Relaxed structures: amorphous Ba2Y2O5 on 4H-SiC

The learned potential PET-MAD made the insulator by melting and quenching. DFT then relaxed each cell, the stacks only partly.

A periodic stack with two interfaces, and hydrogen caps where the channel is cut (Ba20C120H24O62Si120Y20), relaxed in r2SCAN:
366
Lattice="9.2284 5.328 0 -9.2284 5.328 0 0 0 49.4712" pbc="T T T"
Si -1.607 2.667 0.064
Si 1.563 2.676 0.441
C -0.004 7.05 0.504
C 3.06 7.098 0.536
C -0.011 1.798 0.648
C -1.576 4.439 0.628
C -4.628 4.456 0.587
C 7.688 4.47 0.578
C -6.127 7.087 0.586
C -3.066 7.112 0.611
C 1.526 9.764 0.56
C 1.534 4.442 0.719
C 4.606 4.442 0.653
C 6.117 7.119 0.668
Si -4.618 4.439 2.477
Si -1.554 4.447 2.506
Si 4.618 4.443 2.509
Si 7.691 4.44 2.481
Si -6.137 7.094 2.539
Si -3.068 7.106 2.491
Si -0.001 7.091 2.453
Si 3.076 7.106 2.457
Si 6.136 7.11 2.52
Si 1.539 9.755 2.47
Si -0.008 1.776 2.567
Si 1.538 4.452 2.581
C -1.538 0.888 3.142
C 1.538 0.888 3.142
C -6.152 3.552 3.142
C -3.076 3.552 3.142
C 0 3.552 3.142
C 3.076 3.552 3.142
C 6.152 3.552 3.142
C -4.614 6.216 3.142
C -1.538 6.216 3.142
C 1.538 6.216 3.142
C 4.614 6.216 3.142
C 0 8.88 3.142
Si -1.538 0.888 5.036
Si 1.538 0.888 5.036
Si -6.152 3.552 5.036
Si -3.076 3.552 5.036
Si 0 3.552 5.036
Si 3.076 3.552 5.036
Si 6.152 3.552 5.036
Si -4.614 6.216 5.036
Si -1.538 6.216 5.036
Si 1.538 6.216 5.036
Si 4.614 6.216 5.036
Si 0 8.88 5.036
C -3.076 1.776 5.666
C 0 1.776 5.666
C 3.076 1.776 5.666
C -7.69 4.44 5.666
C -4.614 4.44 5.666
C -1.538 4.44 5.666
C 1.538 4.44 5.666
C 4.614 4.44 5.666
C 7.69 4.44 5.666
C -3.076 7.104 5.666
C 0 7.104 5.666
C 3.076 7.104 5.666
Si -3.076 1.776 7.554
Si 0 1.776 7.554
Si 3.076 1.776 7.554
Si -7.69 4.44 7.554
Si -4.614 4.44 7.554
Si -1.538 4.44 7.554
Si 1.538 4.44 7.554
Si 4.614 4.44 7.554
Si 7.69 4.44 7.554
Si -3.076 7.104 7.554
Si 0 7.104 7.554
Si 3.076 7.104 7.554
C 0 0 8.178
C -4.614 2.664 8.178
C -1.538 2.664 8.178
C 1.538 2.664 8.178
C 4.614 2.664 8.178
C -6.152 5.328 8.178
C -3.076 5.328 8.178
C 0 5.328 8.178
C 3.076 5.328 8.178
C 6.152 5.328 8.178
C -1.538 7.992 8.178
C 1.538 7.992 8.178
Si 0 0 10.071
Si -4.614 2.664 10.071
Si -1.538 2.664 10.071
Si 1.538 2.664 10.071
Si 4.614 2.664 10.071
Si -6.152 5.328 10.071
Si -3.076 5.328 10.071
Si 0 5.328 10.071
Si 3.076 5.328 10.071
Si 6.152 5.328 10.071
Si -1.538 7.992 10.071
Si 1.538 7.992 10.071
C -3.076 1.776 10.702
C 0 1.776 10.702
C 3.076 1.776 10.702
C -7.69 4.44 10.702
C -4.614 4.44 10.702
C -1.538 4.44 10.702
C 1.538 4.44 10.702
C 4.614 4.44 10.702
C 7.69 4.44 10.702
C -3.076 7.104 10.702
C 0 7.104 10.702
C 3.076 7.104 10.702
H -3.076 1.776 11.772
H 0 1.776 11.772
H 3.076 1.776 11.772
H -7.69 4.44 11.772
H -4.614 4.44 11.772
H -1.538 4.44 11.772
H 1.538 4.44 11.772
H 4.614 4.44 11.772
H 7.69 4.44 11.772
H -3.076 7.104 11.772
H 0 7.104 11.772
H 3.076 7.104 11.772
H -3.076 1.776 15.632
H 0 1.776 15.632
H 3.076 1.776 15.632
H -7.69 4.44 15.632
H -4.614 4.44 15.632
H -1.538 4.44 15.632
H 1.538 4.44 15.632
H 4.614 4.44 15.632
H 7.69 4.44 15.632
H -3.076 7.104 15.632
H 0 7.104 15.632
H 3.076 7.104 15.632
C -3.076 1.776 16.702
C 0 1.776 16.702
C 3.076 1.776 16.702
C -7.69 4.44 16.702
C -4.614 4.44 16.702
C -1.538 4.44 16.702
C 1.538 4.44 16.702
C 4.614 4.44 16.702
C 7.69 4.44 16.702
C -3.076 7.104 16.702
C 0 7.104 16.702
C 3.076 7.104 16.702
Si 0 0 17.333
Si -4.614 2.664 17.333
Si -1.538 2.664 17.333
Si 1.538 2.664 17.333
Si 4.614 2.664 17.333
Si -6.152 5.328 17.333
Si -3.076 5.328 17.333
Si 0 5.328 17.333
Si 3.076 5.328 17.333
Si 6.152 5.328 17.333
Si -1.538 7.992 17.333
Si 1.538 7.992 17.333
C 0 0 19.227
C -4.614 2.664 19.227
C -1.538 2.664 19.227
C 1.538 2.664 19.227
C 4.614 2.664 19.227
C -6.152 5.328 19.227
C -3.076 5.328 19.227
C 0 5.328 19.227
C 3.076 5.328 19.227
C 6.152 5.328 19.227
C -1.538 7.992 19.227
C 1.538 7.992 19.227
Si -3.076 1.776 19.85
Si 0 1.776 19.85
Si 3.076 1.776 19.85
Si -7.69 4.44 19.85
Si -4.614 4.44 19.85
Si -1.538 4.44 19.85
Si 1.538 4.44 19.85
Si 4.614 4.44 19.85
Si 7.69 4.44 19.85
Si -3.076 7.104 19.85
Si 0 7.104 19.85
Si 3.076 7.104 19.85
C -3.076 1.776 21.738
C 0 1.776 21.738
C 3.076 1.776 21.738
C -7.69 4.44 21.738
C -4.614 4.44 21.738
C -1.538 4.44 21.738
C 1.538 4.44 21.738
C 4.614 4.44 21.738
C 7.69 4.44 21.738
C -3.076 7.104 21.738
C 0 7.104 21.738
C 3.076 7.104 21.738
Si -1.538 0.888 22.369
Si 1.538 0.888 22.369
Si -6.152 3.552 22.369
Si -3.076 3.552 22.369
Si 0 3.552 22.369
Si 3.076 3.552 22.369
Si 6.152 3.552 22.369
Si -4.614 6.216 22.369
Si -1.538 6.216 22.369
Si 1.538 6.216 22.369
Si 4.614 6.216 22.369
Si 0 8.88 22.369
C -1.538 0.888 24.262
C 1.538 0.888 24.262
C -6.152 3.552 24.262
C -3.076 3.552 24.262
C 0 3.552 24.262
C 3.076 3.552 24.262
C 6.152 3.552 24.262
C -4.614 6.216 24.262
C -1.538 6.216 24.262
C 1.538 6.216 24.262
C 4.614 6.216 24.262
C 0 8.88 24.262
Si 0 1.789 24.845
Si -7.684 4.439 24.849
Si 3.077 1.783 24.915
Si -1.536 4.442 24.928
Si 1.556 4.438 24.935
Si 4.612 4.433 24.938
Si -4.61 4.457 24.888
Si 0.004 7.101 24.917
Si 3.066 7.09 24.869
Si 6.149 7.093 24.872
Si -1.552 9.75 24.861
Si -3.064 7.099 24.962
C -0.023 1.775 26.742
C -7.68 4.447 26.747
C 3.068 1.778 26.779
C -1.527 4.419 26.824
C 1.571 4.437 26.829
C 4.626 4.427 26.819
C -4.616 4.463 26.846
C 0.037 7.104 26.784
C 3.069 7.099 26.769
C 6.142 7.07 26.805
C -1.547 9.74 26.768
C -3.051 7.097 26.889
Si -0.012 10.641 26.952
Si 4.6 7.991 27.054
Si -1.557 2.629 27.439
Si 1.527 2.647 27.441
Si 0.04 5.339 27.438
Si 4.592 2.651 27.507
Si -3.038 5.318 27.542
Si 3.123 5.338 27.528
Si 6.155 5.265 27.508
Si -6.185 5.374 27.472
Si -1.458 7.973 27.52
Si 1.554 8.012 27.463
O 1.281 2.498 29.026
O 0.025 5.374 29.047
O 1.71 8.212 29.028
O -1.613 2.462 29.054
O 4.461 2.628 29.104
O 6.312 5.205 29.099
O -6.316 5.39 29.063
O 3.224 5.522 29.126
O -1.242 8.104 29.109
O -3.021 5.163 29.18
Ba -8.654 5.582 30.223
Y -1.302 4.184 30.269
Ba 2.595 3.619 30.709
Ba 5.272 6.802 30.772
Ba -3.036 8.403 30.83
Ba 0.616 7.213 30.945
Ba -5.04 5.067 31.108
O 0.354 4.764 31.743
O -2.473 3.531 32.128
O -7.336 4.235 32.136
O 0.281 1.677 32.42
O 5.674 4.985 32.376
O -5.272 7.278 32.461
O 4.16 7.409 33.233
O -1.278 7.771 33.235
Y -0.41 3.568 33.291
Ba 8.063 5.058 33.602
Ba 3.696 5.018 34.046
Y 2.534 8.71 34.027
Ba -3.447 6.705 34.149
Ba 2.117 1.342 34.16
Y -3.378 3.036 34.304
O -4.951 4.585 34.688
O -1.818 4.618 34.756
O 0.971 3.589 35.049
O 0.822 9.64 35.135
O -1.596 1.804 35.296
O 2.148 6.841 35.261
Ba -0.303 7.038 35.416
O 4.893 5.254 36.446
Y -0.74 3.583 36.49
O -3.736 2.743 36.656
O -4.386 7.033 36.655
Y 3.532 7.037 36.946
Y -4.18 4.867 37.235
Y 6.8 6.398 37.366
Ba -8.435 4.998 37.512
Y 5.368 3.526 37.642
O -6.17 3.781 37.581
O -1.902 5.104 37.597
O -1.784 9.524 37.748
O -0.606 2.084 38.181
O 3.337 6.545 38.982
O -4.522 5.066 39.513
O 6.332 6.494 39.629
O 4.757 3.598 39.697
Ba -2.08 6.229 39.812
Y 3.199 8.637 39.776
O 1.273 9.437 40.098
Ba -6.125 7.004 40.158
Y -1.447 2.669 40.57
Y 4.606 5.706 40.648
Ba -1.193 9.881 40.639
O -0.751 4.63 41.102
O 3.436 7.354 41.62
O -0.417 1.343 41.91
O 3.674 2.169 42.41
O -2.604 3.05 42.425
O 6.013 4.969 42.398
O -1.944 7.024 42.403
Ba 0.986 7.394 42.647
Y -3.638 8.22 43.063
Y -1.573 4.905 43.221
Ba -4.94 3.705 43.37
Ba 1.382 2.742 43.476
Y -2.028 1.213 43.734
O 0.408 5.349 43.974
O 2.002 8.535 44.702
O -3.291 5.122 44.922
O 5.519 7.254 44.94
O -0.95 2.902 45.129
O 8.224 4.913 45.124
O -3.78 8.191 45.171
O 1.861 1.43 45.63
Y -7.977 4.655 46.181
Ba -0.331 6.499 46.249
Ba 3.353 6.615 46.177
Y -2.916 3.4 46.385
Y -4.64 6.49 46.393
Y 6.655 4.146 46.466
Y 0.293 2.491 46.842
O -6.155 5.365 47.719
O -3.101 5.361 47.749
O 1.447 8.081 47.676
O 0.081 0.333 47.814
O -4.547 2.763 47.777
O 0.081 4.721 47.846
O -4.493 8.023 47.837
O -1.555 8.107 47.78
O -1.587 2.58 47.918
O 2.872 5.018 47.876
O 5.958 5.502 47.867
Si 1.519 7.987 49.32
Si 0.004 0.034 49.424
Si -4.62 2.683 49.399
Si 4.654 2.706 49.447
Si -0.006 5.192 49.426
Si -6.16 5.296 49.357
Si -3.094 5.347 49.402
Si 3.065 5.272 49.432
Si -1.545 8.008 49.416
Si 6.1 5.375 49.466

A periodic stack with two interfaces, and hydrogen caps where the channel is cut (Ba20C120H24O62Si120Y20), relaxed in r2SCAN:
366
Lattice="9.2284 5.328 0 -9.2284 5.328 0 0 0 50.6469" pbc="T T T"
Si 1.456 2.645 0.017
Si -4.582 2.683 -0.002
Si -1.529 7.961 0.006
C -0.024 1.706 0.63
C -3.066 1.772 0.628
C 3.055 1.823 0.629
C -1.534 4.423 0.563
C 1.514 4.423 0.622
C 4.62 4.414 0.605
C -4.648 4.471 0.588
C 3.13 7.047 0.61
C -3.073 7.074 0.616
C 0.051 7.114 0.592
C -1.573 9.74 0.615
C 1.541 9.749 0.635
Si -3.073 1.775 2.506
Si -0.005 1.761 2.51
Si 3.073 1.79 2.51
Si -1.538 4.438 2.483
Si 1.535 4.44 2.507
Si 4.616 4.438 2.495
Si 7.682 4.439 2.499
Si -4.622 4.451 2.491
Si -3.078 7.099 2.504
Si 0.013 7.109 2.493
Si 3.087 7.091 2.499
Si 1.537 9.765 2.508
C -1.538 0.888 3.142
C 1.538 0.888 3.142
C -6.152 3.552 3.142
C -3.076 3.552 3.142
C 0 3.552 3.142
C 3.076 3.552 3.142
C 6.152 3.552 3.142
C -4.614 6.216 3.142
C -1.538 6.216 3.142
C 1.538 6.216 3.142
C 4.614 6.216 3.142
C 0 8.88 3.142
Si -1.538 0.888 5.036
Si 1.538 0.888 5.036
Si -6.152 3.552 5.036
Si -3.076 3.552 5.036
Si 0 3.552 5.036
Si 3.076 3.552 5.036
Si 6.152 3.552 5.036
Si -4.614 6.216 5.036
Si -1.538 6.216 5.036
Si 1.538 6.216 5.036
Si 4.614 6.216 5.036
Si 0 8.88 5.036
C -3.076 1.776 5.666
C 0 1.776 5.666
C 3.076 1.776 5.666
C -7.69 4.44 5.666
C -4.614 4.44 5.666
C -1.538 4.44 5.666
C 1.538 4.44 5.666
C 4.614 4.44 5.666
C 7.69 4.44 5.666
C -3.076 7.104 5.666
C 0 7.104 5.666
C 3.076 7.104 5.666
Si -3.076 1.776 7.554
Si 0 1.776 7.554
Si 3.076 1.776 7.554
Si -7.69 4.44 7.554
Si -4.614 4.44 7.554
Si -1.538 4.44 7.554
Si 1.538 4.44 7.554
Si 4.614 4.44 7.554
Si 7.69 4.44 7.554
Si -3.076 7.104 7.554
Si 0 7.104 7.554
Si 3.076 7.104 7.554
C 0 0 8.178
C -4.614 2.664 8.178
C -1.538 2.664 8.178
C 1.538 2.664 8.178
C 4.614 2.664 8.178
C -6.152 5.328 8.178
C -3.076 5.328 8.178
C 0 5.328 8.178
C 3.076 5.328 8.178
C 6.152 5.328 8.178
C -1.538 7.992 8.178
C 1.538 7.992 8.178
Si 0 0 10.071
Si -4.614 2.664 10.071
Si -1.538 2.664 10.071
Si 1.538 2.664 10.071
Si 4.614 2.664 10.071
Si -6.152 5.328 10.071
Si -3.076 5.328 10.071
Si 0 5.328 10.071
Si 3.076 5.328 10.071
Si 6.152 5.328 10.071
Si -1.538 7.992 10.071
Si 1.538 7.992 10.071
C -3.076 1.776 10.702
C 0 1.776 10.702
C 3.076 1.776 10.702
C -7.69 4.44 10.702
C -4.614 4.44 10.702
C -1.538 4.44 10.702
C 1.538 4.44 10.702
C 4.614 4.44 10.702
C 7.69 4.44 10.702
C -3.076 7.104 10.702
C 0 7.104 10.702
C 3.076 7.104 10.702
H -3.076 1.776 11.772
H 0 1.776 11.772
H 3.076 1.776 11.772
H -7.69 4.44 11.772
H -4.614 4.44 11.772
H -1.538 4.44 11.772
H 1.538 4.44 11.772
H 4.614 4.44 11.772
H 7.69 4.44 11.772
H -3.076 7.104 11.772
H 0 7.104 11.772
H 3.076 7.104 11.772
H -3.076 1.776 15.632
H 0 1.776 15.632
H 3.076 1.776 15.632
H -7.69 4.44 15.632
H -4.614 4.44 15.632
H -1.538 4.44 15.632
H 1.538 4.44 15.632
H 4.614 4.44 15.632
H 7.69 4.44 15.632
H -3.076 7.104 15.632
H 0 7.104 15.632
H 3.076 7.104 15.632
C -3.076 1.776 16.702
C 0 1.776 16.702
C 3.076 1.776 16.702
C -7.69 4.44 16.702
C -4.614 4.44 16.702
C -1.538 4.44 16.702
C 1.538 4.44 16.702
C 4.614 4.44 16.702
C 7.69 4.44 16.702
C -3.076 7.104 16.702
C 0 7.104 16.702
C 3.076 7.104 16.702
Si 0 0 17.333
Si -4.614 2.664 17.333
Si -1.538 2.664 17.333
Si 1.538 2.664 17.333
Si 4.614 2.664 17.333
Si -6.152 5.328 17.333
Si -3.076 5.328 17.333
Si 0 5.328 17.333
Si 3.076 5.328 17.333
Si 6.152 5.328 17.333
Si -1.538 7.992 17.333
Si 1.538 7.992 17.333
C 0 0 19.227
C -4.614 2.664 19.227
C -1.538 2.664 19.227
C 1.538 2.664 19.227
C 4.614 2.664 19.227
C -6.152 5.328 19.227
C -3.076 5.328 19.227
C 0 5.328 19.227
C 3.076 5.328 19.227
C 6.152 5.328 19.227
C -1.538 7.992 19.227
C 1.538 7.992 19.227
Si -3.076 1.776 19.85
Si 0 1.776 19.85
Si 3.076 1.776 19.85
Si -7.69 4.44 19.85
Si -4.614 4.44 19.85
Si -1.538 4.44 19.85
Si 1.538 4.44 19.85
Si 4.614 4.44 19.85
Si 7.69 4.44 19.85
Si -3.076 7.104 19.85
Si 0 7.104 19.85
Si 3.076 7.104 19.85
C -3.076 1.776 21.738
C 0 1.776 21.738
C 3.076 1.776 21.738
C -7.69 4.44 21.738
C -4.614 4.44 21.738
C -1.538 4.44 21.738
C 1.538 4.44 21.738
C 4.614 4.44 21.738
C 7.69 4.44 21.738
C -3.076 7.104 21.738
C 0 7.104 21.738
C 3.076 7.104 21.738
Si -1.538 0.888 22.369
Si 1.538 0.888 22.369
Si -6.152 3.552 22.369
Si -3.076 3.552 22.369
Si 0 3.552 22.369
Si 3.076 3.552 22.369
Si 6.152 3.552 22.369
Si -4.614 6.216 22.369
Si -1.538 6.216 22.369
Si 1.538 6.216 22.369
Si 4.614 6.216 22.369
Si 0 8.88 22.369
C -1.538 0.888 24.262
C 1.538 0.888 24.262
C -6.152 3.552 24.262
C -3.076 3.552 24.262
C 0 3.552 24.262
C 3.076 3.552 24.262
C 6.152 3.552 24.262
C -4.614 6.216 24.262
C -1.538 6.216 24.262
C 1.538 6.216 24.262
C 4.614 6.216 24.262
C 0 8.88 24.262
Si -3.056 1.774 24.905
Si 0.004 1.771 24.87
Si -4.61 4.439 24.887
Si 1.532 4.431 24.901
Si 4.609 4.442 24.917
Si 7.685 4.441 24.907
Si -1.549 4.452 24.876
Si -6.137 7.092 24.905
Si -3.082 7.11 24.918
Si -0.003 7.116 24.873
Si 3.077 7.11 24.912
Si 1.53 9.77 24.901
C 0.023 1.773 26.728
C -1.568 4.502 26.743
C -0.008 7.146 26.743
C -2.996 1.782 26.807
C -4.604 4.425 26.76
C 1.507 4.417 26.828
C 7.668 4.447 26.804
C 4.58 4.465 26.826
C -6.103 7.059 26.809
C -3.093 7.13 26.831
C 3.08 7.13 26.838
C 1.505 9.779 26.798
Si -0.045 5.394 27.321
Si -0.039 0.039 27.426
Si 1.573 2.569 27.366
Si -4.523 2.664 27.39
Si -1.427 2.755 27.377
Si -6.145 5.248 27.415
Si -3.122 5.347 27.446
Si 3.026 5.35 27.444
Si -1.55 8.01 27.425
Si 1.501 8.013 27.418
Si 4.609 2.697 27.508
Si 6.139 5.332 27.459
O -1.063 3.019 28.95
O 1.678 2.381 29.004
O -4.343 2.636 29.014
O -6.124 4.965 29.044
O -0.085 5.595 28.968
O -0.16 0.11 29.06
O 6.044 5.304 29.106
O -3.188 5.392 29.09
O 2.834 5.358 29.1
O -1.485 7.974 29.083
O 1.417 8.043 29.1
O 4.544 2.813 29.166
Y 0.982 4.076 30.006
Y 3.231 8.329 30.214
Y -1.645 6.101 30.321
Y -0.135 9.147 30.408
Ba -2.19 1.761 30.516
Y 4.399 4.708 30.49
Ba -6.041 6.674 30.662
O -0.623 4.389 31.586
O 4.241 6.828 31.615
O 2.464 4.059 31.66
O 1.868 9.357 31.847
O -0.983 7.571 31.899
O 8.332 5.122 32.227
O 5.355 4.24 32.519
Ba 1.538 6.421 32.825
Y -8.44 5.101 33.434
Y -2.065 8.794 33.426
Y -0.468 3.426 33.48
Y 5.319 6.355 33.519
O 1.104 1.876 33.733
O -2.606 3.048 34.036
Ba 3.439 3.263 34.128
O 3.487 5.956 34.487
O -0.167 5.189 34.657
O -2.824 7.152 34.79
O 6.606 5.201 34.892
Y -3.113 5.012 35.026
O -0.023 8.984 35.032
Y -0.531 6.902 36.132
O -4.926 5.32 36.161
Y 7.664 4.913 36.712
O 3.928 3.29 36.768
O -2.09 5.365 36.895
Ba 3.78 5.872 36.973
Ba -7.215 4.35 37.105
Y -3.746 7.124 37.196
O 1.249 7.102 37.42
O 0.176 0.767 37.513
O -1.864 8.259 37.472
Ba -1.534 2.906 37.692
O 6.307 6.03 38.106
Ba 2.257 2.596 38.556
O -4.387 7.306 39.356
O 3.055 4.954 39.452
Ba 0.936 6.081 39.74
O -0.314 3.639 39.777
Ba 5.411 4.432 39.861
O -6.897 5.781 40.301
Ba -0.04 0.847 40.78
Y -4.987 6.177 41.082
Y -1.466 4.19 41.558
O -3.642 4.526 41.762
O -0.587 5.826 42.518
O -1.035 2.613 42.904
O -5.302 7.403 42.859
O -0.253 10.381 42.947
Ba 4.412 7.886 42.982
O 5.602 5.755 43.71
Ba -0.506 8.12 43.982
Y 4.678 3.775 44.121
Ba -7.174 5.819 44.319
Y -1.548 0.941 44.369
Ba -3.048 5.572 44.392
O -5.325 4.131 44.716
O -2.859 8.038 44.678
Ba 0.442 3.973 44.802
O -0.594 10.295 45.881
O -1.321 2.568 46.004
O 3.749 4.13 45.986
O -0.978 5.634 45.979
O 1.659 1.925 46.26
Ba -2.764 8.977 47.359
Ba 4.307 6.419 47.462
Ba 0.31 7.674 47.524
Y -0.099 1.275 47.569
Ba -5.126 4.611 47.573
Y 2.906 3.047 47.82
Y -1.45 4.41 47.845
O -3.065 5.285 48.929
O -1.454 2.548 48.963
O 1.229 2.634 49.022
O -4.458 2.783 49.029
O 3.02 5.021 48.962
O 0.037 5.388 48.956
O 6.039 5.415 48.964
O -6.425 5.671 49.041
O -1.526 7.847 49.034
O -4.572 7.933 48.963
O 1.973 8.016 49.014
O -0.083 10.382 48.997
Si -1.53 2.609 50.618
Si -3.088 5.321 50.596
Si 0.023 5.346 50.611
Si 3.067 5.252 50.609
Si 6.132 5.339 50.598
Si -6.226 5.401 50.639
Si -4.595 7.971 50.622
Si 1.655 7.995 50.62
Si -0.02 10.564 50.618
